Crystal record: Pd6InSb (P4/mmm)

The starting structure is a guess, made by putting other elements into another crystal's structure, and relaxing or resizing it with learned potentials.

Method
The geometry is from r2SCAN (VASP, 450 eV cutoff) under symmetry constraints. Single-point runs followed with the hybrid HSE06 (VASP). Values from PBEsol (VASP) and the machine-learned potential PET-OMAD-S follow a separate relaxation.

Computing times, on virtual CPUs of a shared Intel Xeon server
Method | k-points | One run
r2SCAN (VASP) | 7×7×10 | not given
r2SCAN (GPAW) | 7×7×10 | 5 min on 8 CPUs
PBEsol (VASP) | 7×7×10 | not given
TPSS (VASP) | 7×7×10 | not given
HSE06 (VASP) | 6×6×8 | not given
PET-OMAD-S | n/a | under 1 s on 1 CPU
One run is the wall time to compute the 8-atom cell from scratch, at fixed geometry with those k-points, plus any analysis of its bands, orbitals and charges, which differs between methods. HSE06 (VASP) takes its exact exchange from every second k-point along each axis.

HSE06 tends to make a metal's bands too wide and its moments too large, so a GGA is often nearer to measurement. The density of states is a broadened average over interpolated bands, and can be 20% or more from the value at the Fermi level itself.

Properties
Property | Method and value
Formation energy (eV/atom) | r2SCAN gives −0.461, PBEsol gives −0.465, PET-OMAD-S gives −0.471
Volume per atom (Å³) | r2SCAN gives 16.11, PBEsol gives 15.70, PET-OMAD-S gives 15.69
Bulk modulus (GPa) | PET-OMAD-S gives 166
Density of states at E_F (states/eV per atom) | r2SCAN gives 0.29, HSE06 gives 0.13, PBEsol gives 0.33

It has no band gap in r2SCAN, and the states at the Fermi level are mainly Pd d. It has none in HSE06 either.

Stability
At 0 K, PET-OMAD-S finds no imaginary vibration in a supercell of 64 atoms.

Structure
{"space_group": "P4/mmm (No. 123)", "abc_angstrom": [5.673, 5.673, 4.003], "angles": [90, 90, 90], "sites": [["Pd", "2e", 0, 0.5, 0.5], ["Pd", "4j", 0.2505, 0.2505, 0], ["In", "1b", 0, 0, 0.5], ["Sb", "1d", 0.5, 0.5, 0.5]]}